Relaxed structures from a DFT study of Ni on Zn's site in ZnO (P63mc)

They can include metastable forms and reference structures, such as a clean host or a free molecule. Learned potentials proposed many of the starting structures, and made any amorphous part.

A periodic cell (NiO150Zn149, charge +1, net moment 3 μB), relaxed in HSE06:
300
Lattice="16.2469 0 0 -8.1234 14.0702 0 0 0 15.663" pbc="T T T"
Zn -0.009 1.872 0.007
Zn 3.249 1.854 0.004
Zn 6.506 1.872 0.007
Zn -1.63 4.691 0
Zn 1.605 4.702 0.004
Zn 4.893 4.702 0.004
Zn 8.128 4.691 0
Zn -0.004 7.508 0
Zn 3.249 7.514 0.007
Zn 6.502 7.508 0
Zn -6.501 13.128 0
Zn -3.249 13.128 0
O 0.003 1.878 1.985
O 3.249 1.889 1.969
O 6.495 1.878 1.985
O 9.745 1.877 1.979
O 12.999 1.877 1.979
O -1.619 4.689 1.982
O 1.635 4.684 1.969
O 4.862 4.684 1.969
O 8.117 4.689 1.981
O 11.372 4.689 1.978
O -3.248 7.503 1.98
O 0.004 7.5 1.982
O 3.249 7.5 1.985
O 6.494 7.5 1.982
O 9.746 7.503 1.98
O -4.875 10.32 1.98
O -1.624 10.319 1.978
O 1.624 10.316 1.979
O 4.873 10.316 1.979
O 8.122 10.319 1.978
O -6.498 13.138 1.982
O -3.252 13.138 1.982
O -0.002 13.134 1.979
O 3.249 13.132 1.977
O 6.5 13.134 1.979
Zn 1.624 0.939 2.614
Zn 4.873 0.939 2.614
Zn 8.125 0.937 2.609
Zn 11.372 0.938 2.603
Zn 14.62 0.937 2.609
Zn 0 3.752 2.614
Zn 3.249 3.752 2.634
Zn 6.497 3.752 2.614
Zn 9.748 3.752 2.606
Zn 12.997 3.752 2.606
Zn -1.626 6.567 2.609
Zn 1.624 6.566 2.614
Zn 4.873 6.566 2.614
Zn 8.123 6.567 2.609
Zn 11.372 6.566 2.604
Zn -3.25 9.381 2.604
Zn -0.001 9.381 2.606
Zn 3.249 9.382 2.609
Zn 6.498 9.381 2.606
Zn 9.747 9.381 2.604
Zn -4.875 12.194 2.609
Zn -1.625 12.194 2.606
Zn 1.624 12.195 2.603
Zn 4.873 12.194 2.603
Zn 8.123 12.194 2.606
O 1.627 0.942 4.597
O 4.87 0.942 4.597
O 8.12 0.94 4.594
O 11.372 0.939 4.589
O 14.624 0.94 4.594
O 0.004 3.753 4.597
O 3.249 3.752 4.61
O 6.494 3.753 4.597
O 9.746 3.753 4.592
O 12.999 3.753 4.592
O -1.623 6.565 4.594
O 1.625 6.562 4.597
O 4.872 6.562 4.597
O 8.121 6.565 4.594
O 11.372 6.566 4.59
O -3.25 9.381 4.59
O 0 9.379 4.592
O 3.249 9.377 4.594
O 6.498 9.379 4.592
O 9.747 9.381 4.59
O -4.875 12.197 4.594
O -1.627 12.196 4.592
O 1.623 12.194 4.589
O 4.874 12.194 4.589
O 8.124 12.196 4.592
Zn -0.001 1.876 5.222
Zn 3.249 1.872 5.231
Zn 6.498 1.876 5.222
Zn 9.749 1.876 5.214
Zn 12.996 1.876 5.214
Zn -1.626 4.69 5.219
Zn 1.621 4.692 5.231
Zn 4.877 4.692 5.231
Zn 8.124 4.69 5.219
Zn 11.372 4.691 5.214
Zn -3.251 7.505 5.214
Zn -0.001 7.505 5.219
Zn 3.249 7.505 5.222
Zn 6.499 7.505 5.219
Zn 9.748 7.505 5.214
Zn -4.875 10.317 5.214
Zn -1.626 10.318 5.214
Zn 1.623 10.319 5.214
Zn 4.874 10.319 5.214
Zn 8.123 10.318 5.214
Zn -6.5 13.132 5.219
Zn -3.25 13.132 5.219
Zn 0 13.131 5.214
Zn 3.249 13.132 5.212
Zn 6.497 13.131 5.214
O 0.002 1.878 7.213
O 3.249 1.875 7.22
O 6.496 1.878 7.213
O 9.747 1.877 7.202
O 12.997 1.877 7.202
O -1.623 4.689 7.208
O 1.623 4.691 7.22
O 4.875 4.691 7.22
O 8.121 4.689 7.208
O 11.372 4.69 7.202
O -3.25 7.504 7.201
O 0.001 7.503 7.208
O 3.249 7.502 7.213
O 6.496 7.503 7.208
O 9.747 7.504 7.201
O -4.875 10.319 7.201
O -1.625 10.318 7.202
O 1.623 10.318 7.202
O 4.874 10.318 7.202
O 8.123 10.318 7.202
O -6.5 13.135 7.208
O -3.25 13.135 7.208
O -0.001 13.132 7.202
O 3.249 13.132 7.199
O 6.499 13.132 7.202
Zn 1.621 0.934 7.832
Zn 4.877 0.934 7.832
Zn 8.127 0.936 7.823
Zn 11.372 0.937 7.822
Zn 14.617 0.936 7.823
Zn -0.006 3.752 7.832
Zn 3.249 3.752 7.819
Zn 6.503 3.752 7.832
Zn 9.75 3.752 7.824
Zn 12.994 3.752 7.824
Zn -1.628 6.568 7.824
Zn 1.622 6.571 7.832
Zn 4.875 6.571 7.832
Zn 8.125 6.568 7.824
Zn 11.372 6.567 7.823
Zn -3.251 9.38 7.823
Zn -0.001 9.383 7.824
Zn 3.249 9.385 7.823
Zn 6.499 9.383 7.824
Zn 9.748 9.38 7.823
Zn -4.875 12.191 7.824
Zn -1.624 12.193 7.824
Zn 1.625 12.195 7.822
Zn 4.872 12.195 7.822
Zn 8.121 12.193 7.824
O 1.63 0.943 9.832
O 4.867 0.943 9.832
O 8.122 0.938 9.812
O 11.372 0.938 9.81
O 14.622 0.938 9.812
O 0.006 3.755 9.832
O 3.249 3.752 9.823
O 6.491 3.755 9.832
O 9.746 3.753 9.814
O 12.999 3.753 9.814
O -1.625 6.566 9.814
O 1.625 6.559 9.832
O 4.873 6.559 9.832
O 8.123 6.566 9.814
O 11.372 6.566 9.811
O -3.25 9.38 9.811
O 0 9.379 9.814
O 3.249 9.38 9.812
O 6.498 9.379 9.814
O 9.747 9.381 9.811
O -4.875 12.195 9.814
O -1.627 12.196 9.814
O 1.624 12.194 9.81
O 4.873 12.194 9.81
O 8.124 12.196 9.814
Zn -0.01 1.871 10.432
Zn 3.249 1.878 10.412
Zn 6.507 1.871 10.432
Zn 9.75 1.875 10.433
Zn 12.994 1.875 10.433
Zn -1.632 4.694 10.433
Zn 1.626 4.689 10.412
Zn 4.872 4.689 10.412
Zn 8.129 4.694 10.433
Zn 11.372 4.691 10.433
Zn -3.253 7.506 10.433
Zn -0.007 7.508 10.433
Zn 3.249 7.514 10.432
Zn 6.505 7.508 10.433
Zn 9.75 7.506 10.433
Zn -4.875 10.315 10.433
Zn -1.626 10.318 10.433
Zn 1.623 10.321 10.433
Zn 4.874 10.321 10.433
Zn 8.124 10.318 10.433
Zn -6.499 13.125 10.433
Zn -3.25 13.125 10.433
Zn 0.001 13.13 10.433
Zn 3.249 13.132 10.434
Zn 6.496 13.13 10.433
O 0.005 1.88 12.423
O 6.493 1.879 12.423
O 9.745 1.88 12.42
O 13 1.88 12.42
O -1.603 4.69 12.425
O 8.101 4.69 12.425
O 11.372 4.691 12.421
O -3.248 7.503 12.421
O 0.011 7.486 12.425
O 3.249 7.498 12.423
O 6.487 7.486 12.424
O 9.745 7.503 12.421
O -4.875 10.321 12.421
O -1.626 10.318 12.421
O 1.622 10.314 12.42
O 4.875 10.314 12.42
O 8.123 10.318 12.421
O -0.005 13.133 12.42
O 3.249 13.132 12.421
O 6.503 13.133 12.42
O -6.489 13.152 12.424
O -3.261 13.152 12.424
O 3.249 1.982 12.462
O 1.715 4.638 12.462
O 4.782 4.638 12.462
Zn 8.131 0.934 13.046
Zn 11.372 0.939 13.044
Zn 14.614 0.934 13.046
Ni 3.249 3.752 13.049
Zn 9.747 3.754 13.044
Zn 12.997 3.754 13.044
Zn 11.372 6.568 13.047
Zn -3.252 9.38 13.047
Zn -0.002 9.379 13.044
Zn 3.249 9.39 13.046
Zn 6.5 9.379 13.044
Zn 9.749 9.38 13.047
Zn -1.628 12.194 13.044
Zn 1.623 12.194 13.044
Zn 4.874 12.194 13.044
Zn 8.125 12.194 13.044
Zn 1.6 0.933 13.059
Zn 4.897 0.933 13.059
Zn -0.017 3.735 13.06
Zn 6.515 3.735 13.06
Zn -1.63 6.569 13.052
Zn 1.631 6.59 13.06
Zn 4.867 6.589 13.059
Zn 8.128 6.569 13.052
Zn -4.875 12.189 13.052
O 3.249 3.752 14.922
O 1.627 0.946 15.032
O 4.87 0.946 15.032
O 8.12 0.94 15.03
O 11.372 0.939 15.029
O 14.624 0.94 15.03
O 0.008 3.751 15.032
O 6.49 3.751 15.032
O 9.744 3.753 15.028
O 13.001 3.753 15.028
O -1.622 6.564 15.034
O 1.63 6.56 15.032
O 4.868 6.56 15.032
O 8.119 6.564 15.034
O 11.372 6.566 15.031
O -3.25 9.381 15.031
O 0.001 9.377 15.028
O 3.249 9.377 15.03
O 6.497 9.377 15.028
O 9.747 9.381 15.031
O -4.875 12.199 15.034
O -1.628 12.197 15.028
O 1.623 12.194 15.029
O 4.874 12.194 15.029
O 8.125 12.197 15.028
Zn 9.749 1.876 15.657
Zn 12.995 1.876 15.657
Zn 11.372 4.69 15.656
Zn -3.251 7.505 15.659
Zn 9.749 7.505 15.659
Zn -4.875 10.317 15.659
Zn -1.625 10.319 15.656
Zn 1.623 10.32 15.657
Zn 4.874 10.32 15.657
Zn 8.122 10.319 15.656
Zn 0.001 13.131 15.657
Zn 3.249 13.132 15.655
Zn 6.497 13.131 15.657

A periodic cell (NiO150Zn149, net moment 2 μB), relaxed in HSE06:
300
Lattice="16.2469 0 0 -8.1234 14.0702 0 0 0 15.663" pbc="T T T"
Zn -4.884 10.309 0.003
Zn 8.132 10.309 0.003
O -6.499 13.127 1.938
O -0.002 1.878 1.983
O 3.25 1.878 1.983
O 6.497 1.874 1.982
O 9.747 1.873 1.982
O 12.998 1.874 1.982
O -1.626 4.691 1.984
O 1.624 4.692 1.981
O 4.874 4.691 1.984
O 8.123 4.686 1.983
O 11.372 4.686 1.983
O -3.251 7.502 1.984
O -0.001 7.505 1.982
O 3.249 7.505 1.982
O 6.499 7.502 1.984
O 9.747 7.497 1.984
O -4.876 10.31 1.988
O -1.627 10.318 1.983
O 1.624 10.319 1.983
O 4.875 10.318 1.983
O 8.124 10.31 1.988
O -3.253 13.131 1.981
O -0.002 13.13 1.982
O 3.25 13.13 1.982
O 6.502 13.131 1.981
Zn 1.624 0.929 2.591
Zn 4.872 0.936 2.606
Zn 8.122 0.936 2.606
Zn 11.373 0.936 2.606
Zn 14.623 0.936 2.606
Zn 6.497 3.75 2.607
Zn 9.747 3.749 2.607
Zn 12.998 3.75 2.607
Zn 0 3.754 2.608
Zn 3.248 3.754 2.608
Zn -1.625 6.567 2.608
Zn 1.624 6.568 2.606
Zn 4.873 6.567 2.608
Zn 8.122 6.562 2.608
Zn 11.373 6.562 2.608
Zn -3.249 9.378 2.609
Zn -0.001 9.381 2.607
Zn 3.249 9.381 2.607
Zn 6.497 9.378 2.609
Zn 9.747 9.372 2.612
Zn -4.884 12.192 2.59
Zn -1.628 12.194 2.606
Zn 1.624 12.195 2.606
Zn 4.877 12.194 2.606
Zn 8.132 12.192 2.59
O 1.624 0.933 4.58
O 4.872 0.937 4.592
O 8.122 0.937 4.593
O 11.373 0.937 4.593
O 14.623 0.937 4.592
O 0 3.752 4.593
O 3.248 3.752 4.593
O 6.498 3.75 4.593
O 9.747 3.75 4.593
O 12.997 3.75 4.593
O -1.625 6.566 4.594
O 1.624 6.567 4.592
O 4.873 6.566 4.594
O 8.122 6.564 4.595
O 11.372 6.564 4.595
O -3.25 9.38 4.596
O -0.001 9.381 4.593
O 3.249 9.381 4.593
O 6.498 9.38 4.596
O 9.747 9.377 4.597
O -4.878 12.194 4.581
O -1.627 12.194 4.593
O 1.624 12.195 4.593
O 4.875 12.194 4.593
O 8.127 12.194 4.581
Zn 0.002 1.874 5.212
Zn 3.246 1.874 5.212
Zn 6.497 1.874 5.217
Zn 9.747 1.874 5.217
Zn 12.998 1.874 5.217
Zn -1.626 4.69 5.216
Zn 1.624 4.692 5.216
Zn 4.874 4.69 5.216
Zn 8.123 4.688 5.217
Zn 11.372 4.688 5.217
Zn -3.251 7.504 5.218
Zn -0.001 7.505 5.217
Zn 3.249 7.505 5.217
Zn 6.499 7.504 5.218
Zn 9.747 7.502 5.219
Zn -4.875 10.321 5.214
Zn -1.625 10.319 5.218
Zn 1.624 10.319 5.217
Zn 4.874 10.319 5.218
Zn 8.123 10.321 5.214
Zn -6.499 13.131 5.215
Zn -3.255 13.13 5.213
Zn -0.002 13.131 5.217
Zn 3.25 13.131 5.217
Zn 6.503 13.13 5.213
O 0.001 1.876 7.2
O 3.247 1.876 7.2
O 6.497 1.875 7.203
O 9.747 1.875 7.203
O 12.998 1.875 7.203
O -1.626 4.691 7.203
O 1.624 4.692 7.202
O 4.874 4.691 7.203
O 8.123 4.689 7.204
O 11.372 4.689 7.204
O -3.251 7.505 7.204
O -0.001 7.505 7.203
O 3.249 7.505 7.203
O 6.499 7.505 7.204
O 9.747 7.504 7.205
O -4.875 10.321 7.202
O -1.626 10.319 7.204
O 1.624 10.319 7.204
O 4.874 10.319 7.204
O 8.123 10.321 7.202
O -6.499 13.133 7.201
O -3.253 13.131 7.201
O -0.002 13.132 7.204
O 3.25 13.132 7.204
O 6.501 13.131 7.201
Zn 1.624 0.938 7.828
Zn 4.872 0.937 7.825
Zn 8.122 0.938 7.827
Zn 11.373 0.938 7.827
Zn 14.623 0.937 7.825
Zn -0.001 3.752 7.824
Zn 3.249 3.752 7.824
Zn 6.498 3.751 7.827
Zn 9.747 3.751 7.828
Zn 12.997 3.751 7.827
Zn -1.625 6.567 7.827
Zn 1.624 6.568 7.827
Zn 4.874 6.567 7.827
Zn 8.123 6.565 7.828
Zn 11.372 6.565 7.828
Zn -3.251 9.381 7.827
Zn -0.001 9.381 7.828
Zn 3.249 9.381 7.828
Zn 6.5 9.381 7.827
Zn 9.747 9.381 7.826
Zn -4.876 12.195 7.83
Zn -1.628 12.195 7.828
Zn 1.624 12.195 7.828
Zn 4.876 12.195 7.828
Zn 8.124 12.195 7.83
O 1.624 0.939 9.816
O 4.873 0.937 9.812
O 8.122 0.938 9.814
O 11.373 0.938 9.814
O 14.622 0.937 9.812
O -0.001 3.756 9.81
O 3.249 3.756 9.81
O 6.498 3.752 9.813
O 9.747 3.751 9.814
O 12.997 3.752 9.813
O -1.626 6.569 9.813
O 1.624 6.569 9.813
O 4.874 6.569 9.813
O 8.123 6.565 9.814
O 11.372 6.565 9.814
O -3.252 9.382 9.814
O -0.001 9.383 9.814
O 3.249 9.383 9.814
O 6.5 9.382 9.814
O 9.748 9.38 9.813
O -4.878 12.197 9.818
O -1.628 12.196 9.815
O 1.624 12.195 9.814
O 4.876 12.196 9.815
O 8.126 12.197 9.818
Zn -0.003 1.88 10.433
Zn 3.251 1.88 10.433
Zn 6.497 1.876 10.437
Zn 9.747 1.875 10.438
Zn 12.997 1.876 10.437
Zn -1.626 4.692 10.436
Zn 1.624 4.693 10.435
Zn 4.874 4.692 10.436
Zn 8.123 4.689 10.438
Zn 11.372 4.689 10.438
Zn -3.251 7.506 10.437
Zn -0.001 7.506 10.438
Zn 3.249 7.506 10.438
Zn 6.499 7.506 10.437
Zn 9.747 7.504 10.437
Zn -4.876 10.319 10.44
Zn -1.627 10.319 10.438
Zn 1.624 10.319 10.438
Zn 4.875 10.319 10.438
Zn 8.124 10.319 10.44
Zn -6.499 13.136 10.449
Zn -3.253 13.133 10.442
Zn -0.002 13.132 10.438
Zn 3.25 13.132 10.438
Zn 6.501 13.133 10.442
O -0.007 1.886 12.418
O 3.255 1.886 12.418
O 6.497 1.875 12.424
O 9.747 1.874 12.424
O 12.998 1.875 12.424
O -1.629 4.695 12.422
O 1.624 4.695 12.422
O 4.877 4.695 12.422
O 8.123 4.688 12.424
O 11.372 4.688 12.424
O -3.253 7.506 12.424
O -0.002 7.507 12.424
O 3.25 7.507 12.424
O 6.501 7.506 12.424
O 9.747 7.502 12.423
O -4.877 10.32 12.426
O -1.628 10.32 12.425
O 1.624 10.32 12.425
O 4.876 10.32 12.425
O 8.126 10.32 12.426
O -6.499 13.144 12.441
O -3.256 13.131 12.43
O -0.002 13.131 12.425
O 3.251 13.131 12.425
O 6.505 13.131 12.43
Zn 4.871 0.94 13.049
Zn 8.122 0.938 13.048
Zn 11.373 0.938 13.048
Zn 14.624 0.94 13.049
Zn 1.624 0.964 13.039
Zn -0.003 3.761 13.047
Zn 3.251 3.761 13.047
Zn 6.497 3.752 13.048
Zn 9.747 3.751 13.048
Zn 12.997 3.752 13.048
Zn -1.627 6.57 13.048
Zn 1.624 6.571 13.048
Zn 4.875 6.57 13.048
Zn 8.123 6.565 13.048
Zn 11.372 6.565 13.048
Zn -0.002 9.383 13.049
Zn 3.25 9.383 13.049
Zn -1.628 12.195 13.05
Zn 1.624 12.195 13.049
Zn 4.876 12.195 13.05
Zn -3.252 9.381 13.05
Zn 6.5 9.381 13.05
Zn 9.747 9.376 13.05
Zn -4.879 12.191 13.06
Zn 8.127 12.191 13.06
O 4.868 0.936 15.036
O 8.121 0.936 15.035
O 11.374 0.936 15.035
O 14.627 0.936 15.035
O 1.624 1.012 15.022
O 6.497 3.749 15.035
O 9.747 3.748 15.035
O 12.998 3.749 15.035
O -0.007 3.773 15.032
O 3.255 3.773 15.032
O -1.628 6.573 15.034
O 1.624 6.575 15.034
O 4.876 6.573 15.034
O 8.121 6.561 15.035
O 11.373 6.561 15.035
O -3.253 9.381 15.036
O -0.002 9.385 15.035
O 3.25 9.385 15.035
O 6.502 9.381 15.036
O 9.748 9.365 15.035
O -1.634 12.196 15.036
O 1.624 12.197 15.035
O 4.882 12.196 15.036
O -4.897 12.18 15.051
O 8.145 12.18 15.051
Ni -6.499 13.176 15.621
Zn -0.012 1.903 15.661
Zn 3.26 1.903 15.661
Zn 6.496 1.873 15.658
Zn 9.747 1.872 15.659
Zn 12.999 1.873 15.658
Zn -1.632 4.7 15.66
Zn 1.624 4.699 15.657
Zn 4.88 4.7 15.66
Zn 8.123 4.685 15.659
Zn 11.372 4.685 15.659
Zn -3.254 7.506 15.66
Zn -0.002 7.509 15.659
Zn 3.25 7.509 15.659
Zn 6.502 7.506 15.66
Zn 9.748 7.493 15.661
Zn -1.63 10.319 15.66
Zn 1.624 10.32 15.659
Zn 4.878 10.319 15.66
Zn -3.264 13.128 15.659
Zn -0.005 13.13 15.659
Zn 3.253 13.13 15.659
Zn 6.513 13.128 15.659

A periodic cell (NiO150Zn149, net moment 2 μB), relaxed in HSE06:
300
Lattice="16.2469 0 0 -8.1234 14.0702 0 0 0 15.663" pbc="T T T"
Ni -6.5 13.133 0.055
O 0.003 1.874 1.979
O 3.244 1.874 1.979
O 6.496 1.875 1.982
O 9.747 1.876 1.982
O 12.998 1.875 1.982
O -1.626 4.69 1.981
O 1.623 4.69 1.982
O 4.872 4.69 1.981
O 8.122 4.69 1.982
O 11.372 4.69 1.982
O -3.251 7.505 1.981
O -0.001 7.504 1.982
O 3.248 7.504 1.982
O 6.498 7.505 1.981
O 9.747 7.506 1.982
O -4.876 10.323 1.979
O -1.626 10.319 1.982
O 1.623 10.318 1.982
O 4.873 10.319 1.982
O 8.122 10.323 1.979
O -3.255 13.13 1.979
O -0.002 13.132 1.981
O 3.249 13.132 1.981
O 6.501 13.13 1.979
O -6.5 13.132 2.066
Zn 4.871 0.937 2.604
Zn 8.122 0.938 2.605
Zn 11.372 0.938 2.605
Zn 14.623 0.937 2.604
Zn 1.623 0.951 2.633
Zn -0.002 3.751 2.604
Zn 3.249 3.751 2.604
Zn 6.497 3.752 2.605
Zn 9.747 3.752 2.606
Zn 12.996 3.752 2.605
Zn -1.626 6.566 2.605
Zn 1.623 6.566 2.606
Zn 4.873 6.566 2.605
Zn 8.122 6.567 2.605
Zn 11.371 6.567 2.605
Zn -3.252 9.38 2.604
Zn -0.002 9.381 2.606
Zn 3.248 9.381 2.606
Zn 6.499 9.38 2.604
Zn 9.747 9.383 2.604
Zn -4.865 12.188 2.633
Zn -1.627 12.195 2.604
Zn 1.623 12.195 2.605
Zn 4.873 12.195 2.604
Zn 8.111 12.188 2.633
O 1.623 0.946 4.614
O 4.873 0.938 4.591
O 8.122 0.938 4.592
O 11.371 0.938 4.592
O 14.62 0.938 4.591
O -0.002 3.753 4.591
O 3.249 3.753 4.591
O 6.497 3.753 4.592
O 9.747 3.752 4.593
O 12.996 3.753 4.592
O -1.626 6.566 4.591
O 1.623 6.566 4.593
O 4.873 6.567 4.591
O 8.122 6.566 4.592
O 11.372 6.566 4.592
O -3.251 9.379 4.591
O -0.001 9.38 4.593
O 3.248 9.38 4.593
O 6.497 9.379 4.591
O 9.747 9.38 4.591
O -4.869 12.191 4.614
O -1.625 12.195 4.591
O 1.623 12.194 4.591
O 4.872 12.195 4.591
O 8.115 12.191 4.614
Zn -0.007 1.88 5.223
Zn 3.253 1.88 5.223
Zn 6.498 1.877 5.216
Zn 9.747 1.876 5.217
Zn 12.995 1.877 5.216
Zn -1.626 4.691 5.216
Zn 1.623 4.69 5.216
Zn 4.873 4.691 5.216
Zn 8.122 4.69 5.217
Zn 11.371 4.69 5.217
Zn -3.25 7.504 5.216
Zn -0.002 7.504 5.217
Zn 3.248 7.504 5.217
Zn 6.497 7.504 5.216
Zn 9.747 7.503 5.216
Zn -4.875 10.312 5.223
Zn -1.627 10.319 5.216
Zn 1.623 10.318 5.217
Zn 4.873 10.319 5.216
Zn 8.121 10.312 5.224
Zn -6.5 13.132 5.217
Zn -3.245 13.135 5.223
Zn -0.001 13.132 5.216
Zn 3.247 13.132 5.216
Zn 6.491 13.135 5.224
O -0.005 1.879 7.208
O 3.252 1.879 7.208
O 6.498 1.877 7.203
O 9.747 1.876 7.203
O 12.995 1.877 7.203
O -1.626 4.691 7.203
O 1.623 4.69 7.203
O 4.873 4.691 7.203
O 8.122 4.69 7.203
O 11.371 4.69 7.203
O -3.25 7.504 7.203
O -0.001 7.504 7.203
O 3.248 7.504 7.203
O 6.497 7.504 7.203
O 9.747 7.503 7.203
O -4.875 10.314 7.208
O -1.626 10.318 7.203
O 1.623 10.319 7.203
O 4.873 10.318 7.203
O 8.122 10.314 7.208
O -6.5 13.132 7.206
O -3.247 13.134 7.208
O -0.001 13.132 7.203
O 3.247 13.132 7.203
O 6.494 13.134 7.208
Zn 1.623 0.94 7.822
Zn 4.875 0.939 7.831
Zn 8.122 0.938 7.828
Zn 11.371 0.938 7.828
Zn 14.619 0.939 7.831
Zn -0.002 3.755 7.83
Zn 3.248 3.755 7.83
Zn 6.497 3.753 7.828
Zn 9.747 3.752 7.827
Zn 12.996 3.753 7.828
Zn -1.626 6.566 7.828
Zn 1.623 6.567 7.827
Zn 4.873 6.566 7.828
Zn 8.122 6.566 7.828
Zn 11.372 6.566 7.828
Zn -3.249 9.379 7.83
Zn -0.001 9.38 7.827
Zn 3.248 9.38 7.827
Zn 6.495 9.379 7.83
Zn 9.747 9.378 7.831
Zn -4.874 12.193 7.822
Zn -1.624 12.193 7.83
Zn 1.623 12.194 7.828
Zn 4.871 12.193 7.83
Zn 8.12 12.193 7.822
O 1.623 0.942 9.808
O 4.874 0.939 9.816
O 8.122 0.938 9.814
O 11.371 0.938 9.814
O 14.62 0.939 9.816
O -0.002 3.754 9.816
O 3.248 3.754 9.816
O 6.497 3.752 9.814
O 9.747 3.752 9.814
O 12.996 3.752 9.814
O -1.626 6.566 9.815
O 1.623 6.567 9.814
O 4.873 6.566 9.815
O 8.122 6.566 9.814
O 11.372 6.566 9.814
O -3.25 9.379 9.816
O -0.001 9.38 9.814
O 3.248 9.38 9.814
O 6.496 9.38 9.816
O 9.747 9.379 9.816
O -4.872 12.192 9.808
O -1.625 12.194 9.816
O 1.623 12.195 9.815
O 4.871 12.194 9.816
O 8.119 12.192 9.808
Zn -0.001 1.876 10.437
Zn 3.247 1.876 10.437
Zn 6.498 1.877 10.439
Zn 9.747 1.876 10.438
Zn 12.996 1.877 10.439
Zn -1.626 4.69 10.44
Zn 1.623 4.691 10.439
Zn 4.873 4.69 10.44
Zn 8.122 4.69 10.438
Zn 11.371 4.69 10.438
Zn -3.251 7.504 10.44
Zn -0.001 7.504 10.438
Zn 3.248 7.504 10.438
Zn 6.498 7.504 10.44
Zn 9.747 7.504 10.439
Zn -4.875 10.319 10.437
Zn -1.625 10.318 10.439
Zn 1.623 10.318 10.438
Zn 4.872 10.318 10.439
Zn 8.122 10.319 10.437
Zn -6.5 13.132 10.418
Zn -3.251 13.132 10.437
Zn -0.001 13.133 10.44
Zn 3.248 13.133 10.44
Zn 6.498 13.132 10.437
O 0 1.875 12.423
O 3.247 1.875 12.423
O 6.497 1.876 12.425
O 9.747 1.876 12.425
O 12.996 1.876 12.425
O -1.625 4.69 12.426
O 1.623 4.69 12.426
O 4.872 4.69 12.426
O 8.122 4.69 12.425
O 11.372 4.69 12.425
O -3.251 7.505 12.426
O -0.001 7.504 12.425
O 3.248 7.504 12.425
O 6.497 7.505 12.426
O 9.747 7.504 12.425
O -4.876 10.32 12.423
O -1.626 10.318 12.426
O 1.623 10.318 12.425
O 4.873 10.318 12.426
O 8.123 10.32 12.423
O -6.5 13.132 12.396
O -3.253 13.132 12.423
O -0.002 13.132 12.426
O 3.249 13.132 12.426
O 6.499 13.132 12.423
Zn 1.623 0.925 13.041
Zn 4.871 0.938 13.047
Zn 8.122 0.938 13.049
Zn 11.372 0.938 13.049
Zn 14.622 0.937 13.047
Zn 0 3.749 13.048
Zn 3.247 3.749 13.048
Zn 6.497 3.752 13.049
Zn 9.747 3.752 13.049
Zn 12.996 3.752 13.049
Zn -1.626 6.566 13.049
Zn 1.623 6.566 13.049
Zn 4.873 6.566 13.049
Zn 8.122 6.567 13.049
Zn 11.371 6.566 13.049
Zn -3.253 9.383 13.048
Zn -0.001 9.38 13.049
Zn 3.248 9.38 13.049
Zn 6.499 9.383 13.048
Zn 9.747 9.382 13.047
Zn -4.887 12.201 13.041
Zn -1.629 12.195 13.048
Zn 1.623 12.194 13.049
Zn 4.876 12.195 13.048
Zn 8.133 12.201 13.042
O 1.624 0.906 15.022
O 4.871 0.937 15.034
O 8.121 0.938 15.035
O 11.372 0.938 15.035
O 14.623 0.937 15.034
O 0.002 3.744 15.036
O 3.245 3.745 15.036
O 6.497 3.752 15.035
O 9.747 3.752 15.035
O 12.997 3.752 15.035
O -1.627 6.566 15.036
O 1.623 6.565 15.036
O 4.873 6.566 15.036
O 8.122 6.567 15.035
O 11.371 6.567 15.035
O -3.256 9.387 15.036
O -0.002 9.381 15.036
O 3.249 9.381 15.036
O 6.503 9.387 15.036
O 9.747 9.383 15.034
O -4.904 12.211 15.022
O -1.634 12.196 15.036
O 1.623 12.195 15.036
O 4.881 12.196 15.036
O 8.15 12.211 15.022
Zn 0.008 1.866 15.653
Zn 3.239 1.866 15.653
Zn 6.495 1.875 15.658
Zn 9.747 1.876 15.659
Zn 12.999 1.875 15.658
Zn -1.624 4.688 15.657
Zn 1.623 4.689 15.659
Zn 4.87 4.688 15.657
Zn 8.122 4.691 15.659
Zn 11.372 4.691 15.659
Zn -3.252 7.508 15.657
Zn -0.001 7.504 15.659
Zn 3.248 7.504 15.659
Zn 6.499 7.508 15.657
Zn 9.747 7.507 15.658
Zn -4.88 10.331 15.653
Zn -1.627 10.319 15.659
Zn 1.623 10.319 15.659
Zn 4.874 10.319 15.659
Zn 8.127 10.331 15.653
Zn -3.264 13.13 15.653
Zn -0.005 13.132 15.657
Zn 3.252 13.132 15.657
Zn 6.511 13.13 15.653
